Relaxed structures from a DFT study of the Σ75 (7-51)[11-2] symmetric tilt grain boundary in fcc Ag

They can include metastable forms and reference structures, such as a clean host or a free molecule. Learned potentials proposed many of the starting structures, and made any amorphous part.

One form of the boundary (Ag58), relaxed in r2SCAN:
{"group": "P2_1", "cell": {"a": 5.028, "b": 28.032, "c": 7.68, "beta": 109.11}, "sites": [["Ag", "2a", 0.1509, 0.8007, 0.8813], ["Ag", "2a", 0.1555, 0.6855, 0.8846], ["Ag", "2a", 0.189, 0.7436, 0.1979], ["Ag", "2a", 0.2003, 0.8482, 0.2218], ["Ag", "2a", 0.2033, 0.6392, 0.2275], ["Ag", "2a", 0.2046, 0.913, 0.9347], ["Ag", "2a", 0.2109, 0.5739, 0.9431], ["Ag", "2a", 0.2219, 0.8895, 0.5812], ["Ag", "2a", 0.2229, 0.5987, 0.5891], ["Ag", "2a", 0.2288, 0.6956, 0.541], ["Ag", "2a", 0.2303, 0.7925, 0.5392], ["Ag", "2a", 0.2349, 0.9506, 0.2895], ["Ag", "2a", 0.2393, 0.5372, 0.2985], ["Ag", "2a", 0.2426, 0.9873, 0.6602], ["Ag", "2a", 0.2464, 0.5006, 0.6693], ["Ag", "2a", 0.2609, 0.0202, 0.0164], ["Ag", "2a", 0.2659, 0.2441, 0.4632], ["Ag", "2a", 0.2671, 0.4669, 0.0256], ["Ag", "2a", 0.2684, 0.05, 0.3718], ["Ag", "2a", 0.2711, 0.4381, 0.3807], ["Ag", "2a", 0.2767, 0.341, 0.4471], ["Ag", "2a", 0.2776, 0.1471, 0.442], ["Ag", "2a", 0.2802, 0.0877, 0.7406], ["Ag", "2a", 0.2843, 0.3998, 0.7484], ["Ag", "2a", 0.3071, 0.1913, 0.7936], ["Ag", "2a", 0.3086, 0.2961, 0.7966], ["Ag", "2a", 0.3178, 0.1287, 0.0916], ["Ag", "2a", 0.3241, 0.3578, 0.098], ["Ag", "2a", 0.3578, 0.2431, 0.1245]]}

One form of the boundary (Ag56), relaxed in r2SCAN:
{"group": "P2_1/c", "cell": {"a": 7.68, "b": 27.189, "c": 5.028, "beta": 109.11}, "sites": [["Ag", "4e", 0.0434, 0.7227, 0.6973], ["Ag", "4e", 0.0577, 0.6682, 0.2036], ["Ag", "4e", 0.0842, 0.614, 0.7161], ["Ag", "4e", 0.1197, 0.5602, 0.2338], ["Ag", "4e", 0.1595, 0.5066, 0.7545], ["Ag", "4e", 0.199, 0.0476, 0.7772], ["Ag", "4e", 0.2348, 0.1031, 0.302], ["Ag", "4e", 0.2627, 0.1606, 0.8279], ["Ag", "4e", 0.278, 0.2201, 0.3479], ["Ag", "4e", 0.3806, 0.7251, 0.2372], ["Ag", "4e", 0.3895, 0.6752, 0.7316], ["Ag", "4e", 0.4118, 0.6252, 0.2289], ["Ag", "4e", 0.4447, 0.5753, 0.7334], ["Ag", "4e", 0.4814, 0.5252, 0.2438]]}

The cleaved cell (Ag58), relaxed in r2SCAN:
58
Lattice="5.0276 0 0 -2.5138 7.2568 0 0 0 41.0318" pbc="T T F"
Ag 3.331 0.095 7.035
Ag -0.826 5.05 7.43
Ag 2.568 2.712 7.878
Ag 0.831 0.421 8.26
Ag 1.709 5.294 8.72
Ag 0.043 2.998 9.213
Ag 3.371 0.692 9.745
Ag -0.816 5.606 10.187
Ag 2.538 3.307 10.706
Ag 0.84 0.983 11.133
Ag 1.686 5.892 11.573
Ag 0.033 3.587 12.137
Ag 3.341 1.278 12.556
Ag -0.842 6.174 12.969
Ag 2.571 3.88 13.607
Ag 0.823 1.568 13.982
Ag 1.635 6.456 14.347
Ag 0.103 4.144 15.115
Ag 3.336 1.828 15.425
Ag -0.94 6.699 15.712
Ag 2.671 4.35 16.651
Ag 0.817 2.014 16.874
Ag 1.498 6.868 17.075
Ag 0.215 4.476 18.213
Ag 3.322 2.13 18.336
Ag -1.081 6.946 18.434
Ag 0.806 2.17 19.81
Ag 2.753 4.514 19.821
Ag 1.41 6.964 19.802
Ag -1.071 6.948 21.16
Ag 3.323 2.125 21.274
Ag 0.207 4.466 21.4
Ag 1.513 6.85 22.529
Ag 0.815 1.993 22.746
Ag 2.653 4.322 22.999
Ag -0.928 6.666 23.887
Ag 3.334 1.789 24.194
Ag 0.088 4.109 24.515
Ag 1.642 6.419 25.253
Ag 0.824 1.534 25.626
Ag 2.568 3.846 26.007
Ag -0.841 6.145 26.634
Ag 3.341 1.24 27.054
Ag 0.03 3.558 27.475
Ag 1.686 5.857 28.031
Ag 0.832 0.945 28.476
Ag 2.532 3.257 28.922
Ag -0.826 5.572 29.44
Ag 3.358 0.653 29.897
Ag 0.015 2.979 30.344
Ag 1.696 5.285 30.831
Ag 0.862 0.364 31.288
Ag 2.551 2.671 31.83
Ag -0.808 4.972 32.304
Ag 3.348 0.095 32.77
Ag 0.049 2.388 33.164
Ag 1.684 4.729 33.594
Ag -1.693 7.027 33.997
